Relaxed structures from a DFT study of an O vacancy holding one H in amorphous In-Ga-Zn oxide (In:Ga:Zn = 4:1:1)

They can include metastable forms and reference structures, such as a clean host or a free molecule. Learned potentials proposed many of the starting structures, and made any amorphous part.

A periodic cell (Ga12HIn48O101Zn12, charge +1), relaxed in r2SCAN:
174
Lattice="13.2307 0 0 0 13.2307 0 0 0 13.2307" pbc="T T T"
O 6.159 7.118 0.013
Ga 2.715 10.002 0.093
O 0.911 9.849 0.305
In 7.268 8.922 0.406
O 6.385 12.348 0.376
O 3.458 2.127 0.525
In 9.132 6.178 0.517
In 7.91 0.509 0.596
Ga 10.518 3.245 0.829
O 10.968 5.161 0.843
Ga 13.128 8.425 0.835
In 12.789 11.353 0.95
In 4.63 5.914 0.958
O 11.624 9.468 0.994
O 8.735 10.34 1.02
In 7.194 3.697 1.174
O 1.052 12.87 1.207
In 1.937 3.423 1.383
O 11.37 12.865 1.463
O 3.687 12.973 1.547
O 3.439 10.392 1.715
Zn 5.107 11.637 1.657
O 8.963 2.832 1.819
Ga 4.496 1.309 1.938
O 0.431 5.037 1.861
O 8.435 7.68 1.939
In 12.852 1.128 1.996
O 6.269 1.863 2.022
H 8.403 5.239 1.992
O 6.2 9.845 2.091
O 3.27 4.764 2.191
O 3.619 7.33 2.172
In 10.02 9.041 2.185
O 11.523 2.763 2.315
O 0.398 7.575 2.398
O 6.058 5.129 2.544
Zn 1.963 6.325 2.465
Zn 2.209 11.767 2.529
O 8.407 13.087 2.607
In 4.508 8.973 2.948
O 1.057 2.333 2.962
O 0.306 10.749 3.037
In 7.592 11.125 2.965
In 12.072 5.985 3.129
In 10.371 12.516 3.244
O 5.81 12.575 3.342
O 3.852 2.171 3.4
In 7.457 6.536 3.461
O 11.286 8.049 3.629
O 9.634 10.514 3.644
In 4.729 4.011 3.75
In 10.096 3.277 3.781
In 7.068 1.077 3.931
O 12.179 0.19 4.007
O 10.303 5.326 4.021
In 13.214 8.933 3.997
O 5.894 7.858 4.345
O 1.966 12.565 4.252
In 2.396 1.283 4.498
O 3.844 10.175 4.465
Zn 0.139 3.449 4.596
O 0.136 5.439 4.713
O 8.555 2.354 4.762
O 8.585 7.837 4.891
In 0.137 11.88 4.908
O 5.965 2.731 5.016
O 6.949 10.791 5.045
O 7.561 5.272 5.114
O 1.47 7.972 5.138
O 3.886 5.178 5.192
Zn 4.604 6.858 5.235
In 5.044 11.85 5.163
O 9.717 12.88 5.19
O 11.579 2.892 5.384
In 10.313 9.177 5.352
O 12.227 10.107 5.553
O 1.304 2.439 5.715
Ga 7.555 3.558 5.792
In 11.268 0.841 5.88
In 7.113 8.913 5.898
O 6.67 0.131 5.956
O 3.835 0.272 5.953
In 9.373 6.095 5.951
Ga 0.889 6.449 6.075
In 2.83 9.37 6.091
In 8.285 12.054 6.378
O 10.775 7.486 6.559
O 1.451 10.854 6.616
O 8.911 10.009 6.725
In 5.303 1.627 6.767
O 3.754 7.649 6.776
O 12.626 12.744 6.804
O 9.358 4.228 6.927
Zn 3.633 4.828 7.037
O 4.333 10.855 6.982
O 1.619 5.046 7.156
In 2.717 12.349 7.368
O 3.836 2.963 7.53
O 6.893 3.425 7.534
In 11.173 3.407 7.543
Zn 12.864 10.777 7.515
O 10.279 1.486 7.605
In 1.666 2.819 7.691
O 0.365 7.212 7.725
O 6.325 8.676 7.854
O 8.152 6.297 8.007
O 1.96 0.816 8.345
O 12.86 2.408 8.255
In 11.691 7.714 8.342
O 8.936 12.211 8.406
Ga 8.166 4.49 8.518
O 12.074 5.181 8.549
In 4.638 7.336 8.619
O 11.529 9.832 8.641
Zn 9.565 10.35 8.58
In 13.025 0.428 8.757
O 5.37 1.099 8.811
O 4.284 5.34 8.823
Ga 0.726 5.537 8.76
In 5.06 10.549 8.888
Zn 5.368 3.484 8.994
Ga 7.561 7.725 8.95
Ga 9.773 0.524 9.074
O 0.365 11.758 9.25
O 3.429 11.951 9.355
Zn 6.905 0.186 9.53
O 1.437 3.824 9.628
O 8.832 8.835 9.566
O 9.681 4.099 9.699
O 4.061 8.944 9.794
In 3.494 0.943 9.88
O 8.371 1.3 9.952
O 6.335 11.659 10.034
O 11.313 0.298 10.082
O 6.987 4.139 10.084
O 1.697 6.376 10.103
Ga 11.126 5.147 10.167
O 6.304 7.169 10.208
O 10.97 7.034 10.251
Zn 2.025 11.08 10.335
O 4.154 3.009 10.566
O 0.795 9.624 10.558
In 12.265 10.766 10.571
In 3.021 4.804 10.697
Ga 9.848 8.336 11.032
O 1.74 1.054 11.188
In 8.538 2.971 11.234
In 0.537 2.776 11.361
O 12.253 4.372 11.364
In 1.407 7.915 11.356
O 10.509 9.991 11.388
In 6.431 5.519 11.612
In 4.866 8.123 11.643
O 4.472 0.441 11.728
O 4.261 6.031 11.818
In 5.372 11.769 11.901
O 3.062 11.4 12.152
O 12.283 11.975 12.246
In 11.239 0.574 12.273
In 5.071 2.371 12.321
O 5.861 9.785 12.321
O 10.176 2.446 12.46
O 8.895 7.789 12.469
O 7.148 2.085 12.642
O 1.593 4.176 12.603
O 8.197 4.745 12.565
O 3.015 8.37 12.574
O 9.351 12.909 12.596
O 13.181 7.222 12.696
Zn 9.745 11.078 12.759
In 2.519 0.184 12.964
O 12.803 1.883 13.081
In 12.945 5.218 13.127
O 5.543 4.226 13.2

A periodic cell (Ga12HIn48O101Zn12, charge +1), relaxed in HSE06:
174
Lattice="13.2307 0 0 0 13.2307 0 0 0 13.2307" pbc="T T T"
O 6.147 7.126 0.006
Ga 2.724 10.008 0.094
O 0.922 9.863 0.32
In 7.281 8.933 0.391
O 6.346 12.346 0.364
O 3.457 2.136 0.532
In 9.104 6.173 0.519
In 7.889 0.457 0.553
Ga 10.466 3.26 0.819
O 10.925 5.144 0.772
Ga 13.153 8.435 0.861
In 12.788 11.353 0.946
In 4.652 5.918 0.973
O 11.643 9.461 1.02
O 8.759 10.334 0.992
In 7.158 3.679 1.168
O 1.043 12.866 1.175
In 1.938 3.439 1.428
O 11.377 12.834 1.489
O 3.674 12.998 1.577
O 3.448 10.402 1.715
Zn 5.097 11.659 1.678
Ga 4.483 1.336 1.947
O 8.936 2.924 1.852
O 0.383 5.078 1.912
O 8.445 7.703 1.931
In 12.825 1.127 1.955
O 6.25 1.869 2.05
H 8.407 5.292 2.032
O 6.22 9.858 2.081
O 3.263 4.794 2.194
O 3.652 7.349 2.16
In 10.023 9.051 2.18
O 11.481 2.727 2.278
O 0.439 7.618 2.432
O 6.06 5.113 2.542
Zn 1.979 6.355 2.453
Zn 2.188 11.775 2.526
O 8.4 13.085 2.577
O 1.029 2.315 2.937
In 4.539 8.987 2.937
O 0.317 10.758 3.048
In 7.6 11.124 2.964
In 12.111 6.025 3.205
In 10.358 12.516 3.24
O 3.82 2.21 3.393
In 7.483 6.527 3.45
O 5.833 12.565 3.356
O 11.308 8.069 3.632
O 9.629 10.515 3.635
In 10.097 3.291 3.764
In 4.741 4.015 3.759
In 7.084 1.075 3.924
O 12.155 0.18 4.016
O 10.351 5.322 4.04
In 13.225 8.96 4.015
O 5.927 7.854 4.322
O 1.939 12.585 4.253
In 2.385 1.287 4.479
O 3.881 10.161 4.474
Zn 0.138 3.453 4.624
O 8.558 2.364 4.745
O 0.134 5.451 4.781
O 8.606 7.822 4.892
In 0.121 11.895 4.903
O 5.966 2.718 5.019
O 6.963 10.784 5.046
O 7.597 5.259 5.098
O 3.952 5.196 5.197
Zn 4.629 6.893 5.249
O 1.438 8.005 5.2
In 5.069 11.845 5.169
O 9.686 12.897 5.17
In 10.324 9.166 5.349
O 11.581 2.868 5.363
O 12.222 10.124 5.545
O 1.388 2.503 5.698
Ga 7.557 3.551 5.785
O 3.839 0.262 5.935
In 11.246 0.827 5.87
In 7.142 8.908 5.875
O 6.674 0.123 5.953
In 9.383 6.083 5.956
Ga 0.884 6.468 6.127
In 2.835 9.395 6.087
In 8.291 12.048 6.37
O 10.768 7.485 6.567
O 1.467 10.873 6.628
In 5.292 1.612 6.749
O 8.929 10.015 6.702
O 3.762 7.686 6.771
O 12.614 12.746 6.8
O 9.395 4.231 6.94
Zn 3.628 4.818 7.021
O 4.342 10.874 6.985
O 1.63 5.06 7.191
In 2.73 12.365 7.359
O 3.849 2.961 7.53
O 6.923 3.421 7.53
In 11.202 3.394 7.504
Zn 12.865 10.787 7.514
O 10.292 1.488 7.596
In 1.683 2.811 7.694
O 0.326 7.184 7.774
O 6.351 8.637 7.811
O 8.163 6.274 8.003
O 12.886 2.385 8.179
O 1.964 0.811 8.35
In 11.662 7.711 8.352
O 8.948 12.215 8.386
Ga 8.188 4.479 8.522
O 12.073 5.117 8.564
In 4.673 7.351 8.591
O 11.539 9.821 8.634
Zn 9.568 10.341 8.569
In 13.012 0.428 8.742
O 5.353 1.095 8.791
O 4.299 5.364 8.795
Ga 0.705 5.509 8.788
Ga 7.567 7.702 8.93
In 5.029 10.568 8.891
Zn 5.392 3.457 8.978
Ga 9.762 0.539 9.061
O 0.325 11.769 9.289
O 3.407 11.952 9.347
Zn 6.887 0.192 9.527
O 8.844 8.804 9.536
O 1.449 3.802 9.647
O 9.653 4.102 9.744
O 4.1 8.937 9.775
In 3.491 0.942 9.888
O 8.361 1.297 9.954
O 6.302 11.665 10.028
O 11.309 0.362 10.065
O 6.979 4.135 10.091
O 1.668 6.351 10.133
Ga 11.129 5.109 10.177
O 10.963 7 10.237
O 6.313 7.162 10.195
Zn 2.005 11.099 10.345
O 4.161 3.011 10.557
In 3.072 4.827 10.601
O 0.806 9.616 10.586
In 12.264 10.711 10.579
Ga 9.829 8.293 11.018
O 1.767 1.068 11.215
In 8.505 2.967 11.245
In 0.561 2.78 11.41
O 12.27 4.366 11.379
In 1.407 7.898 11.369
O 10.516 9.928 11.363
In 6.418 5.519 11.608
In 4.879 8.119 11.633
O 4.481 0.446 11.721
O 4.266 6.031 11.782
In 5.36 11.758 11.896
In 11.201 0.581 12.23
O 3.07 11.413 12.162
In 5.047 2.38 12.321
O 5.866 9.779 12.31
O 12.117 11.9 12.266
O 8.87 7.754 12.449
O 10.12 2.433 12.471
O 3.024 8.395 12.541
O 8.146 4.736 12.595
O 9.343 12.895 12.584
O 7.119 2.07 12.661
O 1.526 4.15 12.701
O 13.221 7.216 12.741
Zn 9.849 11.075 12.756
In 2.539 0.192 12.978
O 12.766 1.809 13.033
O 5.516 4.228 13.2
In 12.916 5.219 13.161

A periodic cell (Ga12HIn48O101Zn12, charge +1), relaxed in r2SCAN:
174
Lattice="13.2307 0 0 0 13.2307 0 0 0 13.2307" pbc="T T T"
O 6.064 7.08 0.052
Ga 2.671 9.943 0.077
O 0.853 9.814 0.22
Ga 11.094 3.129 0.385
In 7.281 8.749 0.412
O 6.274 12.322 0.373
In 7.87 0.376 0.479
O 3.617 1.905 0.55
O 11.134 4.99 0.516
In 9.285 5.93 0.505
Ga 13.155 8.367 0.906
In 12.759 11.304 0.877
In 4.58 5.903 1.032
In 7.07 3.661 1.124
O 11.632 9.403 1.122
O 8.725 10.16 1.075
O 0.997 12.845 1.12
In 2.157 3.232 1.277
H 0.492 4.62 1.38
O 11.309 12.747 1.408
Zn 5.046 11.442 1.594
O 3.643 12.808 1.56
O 3.384 10.243 1.716
O 8.581 7.404 1.927
In 12.764 1.034 1.963
O 6.454 1.815 2.018
Ga 4.719 0.986 2.061
O 11.13 2.486 2.124
O 8.702 4.491 2.104
O 6.182 9.802 2.07
O 3.227 4.701 2.187
In 10.031 8.902 2.292
O 3.592 7.219 2.374
O 0.501 7.598 2.447
O 6.051 5.119 2.547
Zn 2.17 11.703 2.52
O 8.391 13.028 2.52
O 1.047 2.23 2.755
Zn 1.974 6.223 2.892
In 7.63 11.056 2.883
In 4.519 8.9 3.002
O 0.328 10.782 3.023
In 10.358 12.491 3.222
O 3.912 2.115 3.265
O 5.66 12.784 3.265
In 7.74 6.23 3.463
In 10.05 3.521 3.56
In 4.727 3.964 3.746
O 0.522 5.182 3.655
O 9.646 10.496 3.653
O 11.333 8.129 3.835
O 12.16 0.194 3.953
In 7.173 1.08 3.959
In 11.987 6.127 4.029
In 0.059 8.985 3.999
O 10.024 5.52 4.194
O 1.956 12.57 4.239
Zn 0.264 3.407 4.32
O 5.942 7.892 4.338
In 2.462 1.266 4.408
O 3.785 10.187 4.436
O 8.584 2.524 4.612
O 8.61 7.906 4.903
O 6.918 10.86 4.91
In 0.123 11.921 4.907
O 5.995 2.731 5.01
O 11.634 2.989 5.036
In 5.011 11.88 5.08
O 9.641 13.038 5.099
O 3.882 5.176 5.153
Zn 4.761 6.776 5.2
O 7.381 5.37 5.303
O 1.322 7.927 5.333
O 1.574 2.679 5.505
In 10.306 9.274 5.456
O 12.24 10.168 5.577
In 11.244 0.994 5.783
Ga 7.577 3.599 5.792
In 7.072 8.977 5.823
O 6.69 0.159 5.901
O 3.85 0.296 5.911
O 12.356 5.697 6.031
In 2.85 9.343 6.104
In 9.206 6.263 6.199
Ga 0.697 6.561 6.447
In 8.297 12.137 6.35
O 1.466 10.855 6.617
O 3.852 7.642 6.727
O 8.819 10.133 6.732
O 12.555 12.805 6.728
In 5.33 1.641 6.754
O 10.501 7.737 6.877
O 4.364 10.867 6.924
O 9.415 4.331 6.978
Zn 3.603 4.912 7.008
In 11.447 3.787 7.091
O 1.627 5.14 7.287
In 2.743 12.359 7.318
O 10.306 1.736 7.464
O 3.904 3.023 7.507
O 6.971 3.371 7.544
Zn 12.853 10.832 7.514
In 1.735 2.85 7.552
O 12.913 2.425 7.755
O 6.371 8.723 7.848
O 8.07 6.29 8.115
O 0.425 7.308 8.161
O 1.967 0.843 8.28
O 8.99 12.352 8.362
In 11.683 7.747 8.497
In 13.003 0.532 8.617
Ga 8.206 4.454 8.565
In 4.708 7.341 8.591
Zn 9.521 10.418 8.584
O 5.365 0.936 8.72
O 12.094 5.129 8.685
O 11.486 9.912 8.668
O 4.239 5.37 8.828
In 5.069 10.537 8.832
Ga 9.791 0.766 8.911
Zn 5.353 3.568 8.939
Ga 0.706 5.439 8.94
Ga 7.579 7.796 9
O 0.297 11.85 9.223
O 3.417 11.929 9.304
Zn 6.961 0.125 9.454
O 1.438 3.681 9.582
O 8.867 8.882 9.636
In 3.505 0.905 9.826
O 4.053 8.939 9.755
O 8.359 1.334 9.908
O 9.581 4.151 9.878
O 11.324 0.606 9.989
O 6.381 11.594 9.991
O 6.912 4.137 10.083
Ga 11.117 5.057 10.241
O 6.307 7.21 10.227
O 10.956 6.955 10.345
Zn 1.995 11.121 10.277
O 4.175 2.93 10.496
O 1.485 6.129 10.464
O 0.803 9.645 10.469
In 12.254 10.738 10.538
In 3.036 4.704 10.726
Ga 9.837 8.249 11.107
O 1.745 0.955 11.211
In 8.431 2.961 11.247
In 0.559 2.658 11.306
In 1.366 7.943 11.306
O 12.272 4.207 11.4
O 10.64 9.819 11.537
O 4.491 0.355 11.643
In 6.368 5.522 11.615
In 4.827 8.12 11.625
O 4.253 6.031 11.749
In 5.384 11.685 11.837
In 11.053 0.468 12.133
O 3.079 11.318 12.125
O 12.238 11.994 12.168
In 5.036 2.3 12.281
O 5.902 9.725 12.332
O 1.777 3.954 12.495
O 8.854 7.616 12.491
O 9.245 12.671 12.493
O 9.865 2.21 12.625
O 8.072 4.694 12.598
O 2.976 8.316 12.557
O 7.09 2.029 12.654
O 13.185 7.234 12.704
Zn 9.764 10.894 12.828
In 2.592 0.079 12.961
O 12.543 1.957 13.046
In 13.196 5.227 13.014
O 5.408 4.188 13.181

A periodic cell (Ga12HIn48O101Zn12, charge +1), relaxed in HSE06:
174
Lattice="13.2307 0 0 0 13.2307 0 0 0 13.2307" pbc="T T T"
O 6.067 7.082 0.058
Ga 2.688 9.96 0.074
O 0.875 9.847 0.234
Ga 11.102 3.124 0.367
In 7.276 8.752 0.395
O 6.258 12.308 0.358
In 7.835 0.354 0.491
O 11.123 4.982 0.473
In 9.286 5.917 0.464
O 3.619 1.925 0.561
Ga 13.194 8.388 0.902
In 12.765 11.316 0.876
In 7.073 3.643 1.116
In 4.638 5.911 1.092
O 11.66 9.4 1.12
O 8.738 10.12 1.06
O 0.988 12.857 1.105
In 2.17 3.262 1.281
H 0.483 4.64 1.369
O 11.326 12.736 1.441
Zn 5.052 11.48 1.626
O 3.631 12.837 1.566
O 3.405 10.265 1.708
O 8.644 7.356 1.925
In 12.767 1.033 1.966
O 6.449 1.809 2.024
Ga 4.697 1.013 2.084
O 11.14 2.485 2.106
O 8.723 4.45 2.082
O 6.193 9.809 2.072
O 3.239 4.723 2.191
In 10.058 8.88 2.261
O 3.643 7.231 2.405
O 0.56 7.648 2.441
Zn 2.167 11.716 2.531
O 8.365 12.985 2.528
O 6.091 5.093 2.566
O 1.044 2.247 2.73
Zn 1.973 6.243 2.866
In 7.665 11.001 2.889
In 4.518 8.941 3.017
O 0.334 10.781 3.038
In 10.35 12.478 3.223
O 3.901 2.15 3.284
O 5.617 12.82 3.287
In 7.884 6.109 3.435
In 10.065 3.474 3.562
O 0.488 5.195 3.613
O 9.665 10.466 3.627
In 4.749 3.977 3.766
O 11.347 8.105 3.818
O 12.14 0.189 3.958
In 7.153 1.062 3.96
In 0.059 8.985 3.998
In 11.974 6.116 4.064
O 10.029 5.474 4.189
O 1.908 12.621 4.227
Zn 0.272 3.424 4.314
In 2.459 1.288 4.417
O 5.855 8.002 4.423
O 3.75 10.235 4.433
O 8.568 2.51 4.591
O 8.602 7.878 4.911
O 6.929 10.872 4.903
In 0.108 11.922 4.9
O 5.993 2.715 5.023
O 11.63 2.968 5.04
In 5.016 11.881 5.089
O 9.639 13.022 5.091
O 3.928 5.178 5.172
Zn 4.713 6.821 5.227
O 7.414 5.34 5.279
O 1.299 7.948 5.355
In 10.307 9.243 5.436
O 1.558 2.677 5.518
O 12.226 10.167 5.559
In 11.235 0.976 5.778
Ga 7.575 3.577 5.791
In 7.081 8.982 5.82
O 6.686 0.152 5.907
O 3.839 0.289 5.912
O 12.387 5.667 6.031
In 2.842 9.369 6.098
In 9.184 6.253 6.221
In 8.296 12.129 6.334
Ga 0.697 6.573 6.47
O 1.469 10.875 6.622
In 5.309 1.629 6.749
O 8.832 10.128 6.7
O 12.55 12.802 6.723
O 3.791 7.669 6.764
O 10.521 7.708 6.849
O 4.364 10.88 6.929
O 9.44 4.334 6.993
Zn 3.593 4.898 7.016
In 11.456 3.769 7.091
O 1.626 5.146 7.3
In 2.741 12.37 7.323
O 10.319 1.712 7.46
O 3.89 3.011 7.504
O 6.988 3.372 7.545
Zn 12.845 10.837 7.508
In 1.727 2.842 7.565
O 12.917 2.42 7.776
O 6.367 8.703 7.836
O 8.07 6.279 8.117
O 0.388 7.3 8.175
O 1.961 0.84 8.297
O 8.976 12.342 8.337
In 11.66 7.751 8.493
In 12.984 0.524 8.606
Ga 8.215 4.447 8.569
In 4.697 7.345 8.591
Zn 9.516 10.405 8.563
O 5.347 0.963 8.72
O 12.1 5.098 8.685
O 11.487 9.903 8.665
O 4.262 5.374 8.816
In 5.043 10.538 8.834
Ga 9.774 0.75 8.899
Zn 5.355 3.557 8.94
Ga 0.701 5.432 8.948
Ga 7.562 7.784 8.992
O 0.266 11.855 9.24
O 3.401 11.934 9.299
Zn 6.932 0.136 9.457
O 1.451 3.684 9.593
O 8.863 8.861 9.61
In 3.5 0.912 9.84
O 4.074 8.935 9.758
O 8.354 1.323 9.908
O 9.575 4.155 9.894
O 11.305 0.583 9.973
O 6.335 11.604 9.989
O 6.916 4.128 10.091
Ga 11.122 5.046 10.232
O 6.308 7.202 10.228
O 10.944 6.948 10.325
Zn 1.973 11.146 10.283
O 1.521 6.15 10.434
O 4.176 2.939 10.514
O 0.798 9.654 10.503
In 12.244 10.723 10.543
In 3.047 4.715 10.719
Ga 9.822 8.239 11.089
O 1.758 0.974 11.235
In 8.421 2.952 11.243
In 0.585 2.677 11.326
In 1.384 7.944 11.295
O 12.308 4.231 11.385
O 10.619 9.809 11.51
O 4.498 0.37 11.646
In 6.357 5.513 11.611
In 4.836 8.111 11.624
O 4.271 6.034 11.721
In 5.363 11.68 11.838
In 11.039 0.48 12.106
O 3.09 11.341 12.131
O 12.157 11.966 12.18
In 5.032 2.31 12.294
O 5.906 9.718 12.316
O 1.783 3.972 12.505
O 8.85 7.608 12.479
O 2.985 8.346 12.533
O 9.248 12.692 12.538
O 9.882 2.23 12.583
O 8.052 4.688 12.597
O 7.088 2.025 12.67
O 0 7.242 12.712
Zn 9.784 10.906 12.819
In 2.602 0.096 12.974
O 12.535 1.95 13.021
In 13.19 5.24 13.011
O 5.41 4.197 13.198
